Relaxed structures from a DFT study of the gas-phase ligand exchange RuCp2 + Al(CH3)3 → Ru(CH3)Cp + Al(CH3)2Cp

They can include metastable forms and fragments. Learned potentials proposed many of the starting structures.

A free molecule (6 C, 8 H and 1 Ru atoms, singlet), relaxed in ωB97X-D3(BJ):
15
pbc="F F F"
Ru 0.104 0.762 0.043
C -0.067 1.394 1.984
H 0.885 1.92 2.223
H -0.86 2.176 1.99
H -0.279 0.69 2.804
C 1.21 -0.643 -1.115
H 2.285 -0.59 -1.291
C 0.583 -1.254 0.036
H 1.096 -1.771 0.847
C -0.836 -1.078 -0.108
H -1.608 -1.433 0.573
C -1.053 -0.355 -1.341
H -2.024 -0.042 -1.724
C 0.201 -0.144 -1.986
H 0.362 0.367 -2.934

An intermediate (1 Al, 13 C, 19 H and 1 Ru atoms, singlet), relaxed in ωB97X-D3(BJ):
34
pbc="F F F"
Ru 1.166 0.311 0.095
C 2.893 0.039 1.324
H 3.049 0.514 2.292
C 3.27 0.572 0.05
H 3.759 1.531 -0.12
C 2.895 -0.371 -0.969
H 3.049 -0.25 -2.041
C 2.248 -1.467 -0.33
H 1.814 -2.337 -0.821
C 2.231 -1.209 1.086
H 1.802 -1.863 1.844
C -0.855 2.625 0.671
H -0.769 3.603 0.194
C -1.966 1.789 0.626
H -2.901 1.989 0.1
C -1.644 0.564 1.292
H -2.373 -0.159 1.674
C -0.307 0.708 1.831
H 0.106 0.087 2.625
C 0.176 1.98 1.424
H 1.082 2.465 1.792
Al -1.351 -0.644 -0.516
C -0.129 0.586 -1.703
H 0.663 1.371 -1.667
H -1.033 1.19 -1.884
H 0.078 -0.026 -2.595
C -3.068 -0.58 -1.486
H -3.37 0.419 -1.843
H -3.886 -0.962 -0.848
H -3.033 -1.243 -2.37
C -0.942 -2.508 0.001
H -1.881 -3.018 0.282
H -0.531 -3.077 -0.853
H -0.241 -2.627 0.842
